Relaxed structures from a DFT study of the Lu adatom on Lu-terminated C15 Al2Lu(100)

They can include metastable forms and reference structures, such as a clean host or a free molecule. Learned potentials proposed many of the starting structures, and made any amorphous part.

A slab (Al40Lu25), relaxed in r2SCAN with the first 28 atoms held:
65
Lattice="10.8946 0 0 0 10.8946 0 0 0 25" pbc="T T F"
Lu 0 2.724 6.5
Lu 5.447 2.724 6.5
Lu 0 8.171 6.5
Lu 5.447 8.171 6.5
Al 2.724 1.362 7.463
Al 8.171 1.362 7.463
Al 2.724 4.085 7.463
Al 8.171 4.085 7.463
Al 2.724 6.809 7.463
Al 8.171 6.809 7.463
Al 2.724 9.533 7.463
Al 8.171 9.533 7.463
Lu 0 0 8.426
Lu 5.447 0 8.426
Lu 0 5.447 8.426
Lu 5.447 5.447 8.426
Al 1.362 2.724 9.389
Al 4.085 2.724 9.389
Al 6.809 2.724 9.389
Al 9.533 2.724 9.389
Al 1.362 8.171 9.389
Al 4.085 8.171 9.389
Al 6.809 8.171 9.389
Al 9.533 8.171 9.389
Lu 2.724 0 10.352
Lu 8.171 0 10.352
Lu 2.724 5.447 10.352
Lu 8.171 5.447 10.352
Al 5.439 1.345 11.305
Al 0.015 1.356 11.334
Al 5.444 4.09 11.294
Al 10.893 4.084 11.318
Al 5.451 6.811 11.299
Al 10.883 6.811 11.307
Al 0.018 9.544 11.334
Al 5.432 9.54 11.322
Lu 8.172 8.156 12.238
Lu 2.72 2.73 12.329
Lu 8.173 2.716 12.261
Lu 2.723 8.204 12.266
Al 6.82 5.428 13.249
Al 1.353 5.497 13.227
Al 4.066 5.492 13.216
Al 6.836 10.86 13.235
Al 9.52 5.441 13.262
Al 9.531 10.87 13.257
Al 1.386 0.04 13.378
Al 4.079 0.02 13.351
Lu 5.453 2.715 14.083
Lu 5.467 8.132 14.105
Lu 10.856 8.149 14.134
Lu 10.851 2.708 14.188
Al 8.151 1.35 15.249
Al 2.666 4.197 15.152
Al 8.14 6.805 15.229
Al 2.706 6.873 15.186
Al 8.204 9.424 15.171
Al 8.14 4.025 15.272
Al 2.728 9.469 15.328
Lu 2.869 1.478 15.806
Lu 5.432 5.389 16.018
Lu 10.879 5.425 16.006
Lu 5.657 10.688 16.076
Lu 10.778 10.802 16.057
Al 6.214 2.57 16.836

A slab (Al40Lu25), relaxed in r2SCAN with the first 28 atoms held:
65
Lattice="10.8946 0 0 0 10.8946 0 0 0 25" pbc="T T F"
Lu 0 2.724 6.5
Lu 5.447 2.724 6.5
Lu 0 8.171 6.5
Lu 5.447 8.171 6.5
Al 2.724 1.362 7.463
Al 8.171 1.362 7.463
Al 2.724 4.085 7.463
Al 8.171 4.085 7.463
Al 2.724 6.809 7.463
Al 8.171 6.809 7.463
Al 2.724 9.533 7.463
Al 8.171 9.533 7.463
Lu 0 0 8.426
Lu 5.447 0 8.426
Lu 0 5.447 8.426
Lu 5.447 5.447 8.426
Al 1.362 2.724 9.389
Al 4.085 2.724 9.389
Al 6.809 2.724 9.389
Al 9.533 2.724 9.389
Al 1.362 8.171 9.389
Al 4.085 8.171 9.389
Al 6.809 8.171 9.389
Al 9.533 8.171 9.389
Lu 2.724 0 10.352
Lu 8.171 0 10.352
Lu 2.724 5.447 10.352
Lu 8.171 5.447 10.352
Al 0.009 1.345 11.304
Al 5.433 1.356 11.334
Al 0.003 4.09 11.294
Al 5.449 4.084 11.318
Al 5.459 6.811 11.307
Al 10.891 6.811 11.299
Al 0.015 9.54 11.322
Al 5.43 9.544 11.334
Lu 8.17 8.156 12.238
Lu 2.727 2.73 12.329
Lu 8.169 2.716 12.261
Lu 2.724 8.204 12.266
Al 9.523 5.428 13.249
Al 1.381 5.492 13.216
Al 4.095 5.497 13.227
Al 9.506 10.86 13.235
Al 1.369 0.02 13.35
Al 6.822 5.441 13.262
Al 6.811 10.87 13.257
Al 4.061 0.04 13.377
Lu 10.889 2.715 14.084
Lu 5.486 8.149 14.133
Lu 10.874 8.132 14.105
Lu 5.491 2.709 14.189
Al 8.191 1.35 15.25
Al 2.782 4.197 15.152
Al 8.202 6.805 15.229
Al 2.741 6.874 15.186
Al 8.139 9.424 15.17
Al 8.202 4.025 15.274
Al 2.72 9.469 15.327
Lu 2.577 1.478 15.804
Lu 0.016 5.389 16.018
Lu 5.464 5.425 16.006
Lu 10.686 10.689 16.076
Lu 5.564 10.802 16.056
Al 10.129 2.571 16.836

A slab (Al40Lu25), relaxed in r2SCAN with the first 28 atoms held:
65
Lattice="10.8946 0 0 0 10.8946 0 0 0 25" pbc="T T F"
Lu 0 2.724 6.5
Lu 5.447 2.724 6.5
Lu 0 8.171 6.5
Lu 5.447 8.171 6.5
Al 2.724 1.362 7.463
Al 8.171 1.362 7.463
Al 2.724 4.085 7.463
Al 8.171 4.085 7.463
Al 2.724 6.809 7.463
Al 8.171 6.809 7.463
Al 2.724 9.533 7.463
Al 8.171 9.533 7.463
Lu 0 0 8.426
Lu 5.447 0 8.426
Lu 0 5.447 8.426
Lu 5.447 5.447 8.426
Al 1.362 2.724 9.389
Al 4.085 2.724 9.389
Al 6.809 2.724 9.389
Al 9.533 2.724 9.389
Al 1.362 8.171 9.389
Al 4.085 8.171 9.389
Al 6.809 8.171 9.389
Al 9.533 8.171 9.389
Lu 2.724 0 10.352
Lu 8.171 0 10.352
Lu 2.724 5.447 10.352
Lu 8.171 5.447 10.352
Al 0 1.367 11.334
Al 5.447 1.36 11.314
Al 0 4.08 11.334
Al 5.447 4.088 11.314
Al 0 6.8 11.317
Al 5.447 6.802 11.29
Al 0 9.542 11.317
Al 5.447 9.541 11.289
Lu 2.71 8.171 12.232
Lu 8.185 8.171 12.231
Lu 2.735 2.724 12.293
Lu 8.16 2.724 12.293
Al 4.069 5.463 13.245
Al 6.826 5.464 13.244
Al 4.069 10.879 13.244
Al 6.826 10.878 13.244
Al 1.368 0.018 13.281
Al 9.526 0.018 13.281
Al 1.368 5.43 13.281
Al 9.527 5.43 13.281
Lu 5.446 2.725 14.127
Lu 0 8.171 14.14
Lu 5.448 8.172 14.053
Lu 0 2.724 14.195
Al 2.693 6.865 15.186
Al 8.203 6.865 15.185
Al 2.692 9.477 15.185
Al 8.203 9.477 15.184
Al 2.832 1.383 15.335
Al 8.064 1.383 15.335
Al 2.829 4.064 15.334
Al 8.067 4.064 15.334
Lu 0.001 5.457 16.018
Lu 5.448 5.667 16.014
Lu 5.448 10.672 16.014
Lu 0 10.886 16.018
Lu 5.463 2.72 17.119

A slab (Al40Lu25), relaxed in r2SCAN with the first 28 atoms held:
65
Lattice="10.8946 0 0 0 10.8946 0 0 0 25" pbc="T T F"
Lu 0 2.724 6.5
Lu 5.447 2.724 6.5
Lu 0 8.171 6.5
Lu 5.447 8.171 6.5
Al 2.724 1.362 7.463
Al 8.171 1.362 7.463
Al 2.724 4.085 7.463
Al 8.171 4.085 7.463
Al 2.724 6.809 7.463
Al 8.171 6.809 7.463
Al 2.724 9.533 7.463
Al 8.171 9.533 7.463
Lu 0 0 8.426
Lu 5.447 0 8.426
Lu 0 5.447 8.426
Lu 5.447 5.447 8.426
Al 1.362 2.724 9.389
Al 4.085 2.724 9.389
Al 6.809 2.724 9.389
Al 9.533 2.724 9.389
Al 1.362 8.171 9.389
Al 4.085 8.171 9.389
Al 6.809 8.171 9.389
Al 9.533 8.171 9.389
Lu 2.724 0 10.352
Lu 8.171 0 10.352
Lu 2.724 5.447 10.352
Lu 8.171 5.447 10.352
Al 0 1.359 11.314
Al 5.447 1.367 11.334
Al 0 4.088 11.314
Al 5.447 4.08 11.334
Al 0 6.801 11.29
Al 5.447 6.8 11.317
Al 0 9.54 11.29
Al 5.447 9.542 11.317
Lu 2.737 8.171 12.232
Lu 8.157 8.171 12.232
Lu 2.712 2.724 12.294
Lu 8.182 2.724 12.293
Al 1.379 5.463 13.245
Al 9.516 5.463 13.245
Al 1.379 10.878 13.245
Al 9.516 10.878 13.245
Al 4.079 0.018 13.281
Al 6.815 0.018 13.281
Al 4.079 5.43 13.281
Al 6.815 5.43 13.281
Lu 0 2.724 14.128
Lu 0 8.171 14.052
Lu 5.447 8.171 14.14
Lu 5.447 2.724 14.197
Al 2.755 6.865 15.185
Al 8.139 6.865 15.185
Al 2.755 9.477 15.185
Al 8.139 9.477 15.185
Al 2.618 1.383 15.334
Al 8.277 1.383 15.334
Al 2.618 4.064 15.335
Al 8.277 4.064 15.334
Lu 5.448 5.458 16.018
Lu 0 5.67 16.015
Lu 0 10.672 16.015
Lu 5.448 10.884 16.018
Lu 0.005 2.724 17.119

A slab (Al40Lu25), relaxed in r2SCAN with the first 28 atoms held:
65
Lattice="10.8946 0 0 0 10.8946 0 0 0 25" pbc="T T F"
Lu 0 2.724 6.5
Lu 5.447 2.724 6.5
Lu 0 8.171 6.5
Lu 5.447 8.171 6.5
Al 2.724 1.362 7.463
Al 8.171 1.362 7.463
Al 2.724 4.085 7.463
Al 8.171 4.085 7.463
Al 2.724 6.809 7.463
Al 8.171 6.809 7.463
Al 2.724 9.533 7.463
Al 8.171 9.533 7.463
Lu 0 0 8.426
Lu 5.447 0 8.426
Lu 0 5.447 8.426
Lu 5.447 5.447 8.426
Al 1.362 2.724 9.389
Al 4.085 2.724 9.389
Al 6.809 2.724 9.389
Al 9.533 2.724 9.389
Al 1.362 8.171 9.389
Al 4.085 8.171 9.389
Al 6.809 8.171 9.389
Al 9.533 8.171 9.389
Lu 2.724 0 10.352
Lu 8.171 0 10.352
Lu 2.724 5.447 10.352
Lu 8.171 5.447 10.352
Al 0.009 1.36 11.321
Al 5.438 1.36 11.321
Al 5.45 4.088 11.31
Al 10.892 4.088 11.311
Al 5.451 6.807 11.311
Al 10.892 6.807 11.311
Al 0.009 9.536 11.321
Al 5.438 9.536 11.321
Lu 2.724 2.719 12.279
Lu 8.171 2.727 12.257
Lu 2.724 8.176 12.279
Lu 8.171 8.168 12.258
Al 1.361 0.002 13.284
Al 4.088 0.002 13.284
Al 6.818 0 13.257
Al 9.525 0 13.257
Al 1.371 5.448 13.253
Al 4.077 5.448 13.253
Al 6.814 5.448 13.264
Al 9.528 5.448 13.264
Lu 0.003 2.73 14.15
Lu 5.445 2.731 14.149
Lu 0.004 8.166 14.151
Lu 5.445 8.166 14.15
Al 8.172 1.407 15.205
Al 8.172 4.043 15.237
Al 2.724 4.069 15.204
Al 2.724 6.827 15.206
Al 8.171 6.852 15.237
Al 2.724 9.456 15.249
Al 8.172 9.489 15.206
Al 2.724 1.441 15.261
Lu 0.004 5.448 16.004
Lu 5.445 5.448 16.004
Lu 5.467 0.002 16.053
Lu 10.878 0.002 16.054
Lu 2.728 10.879 17.845
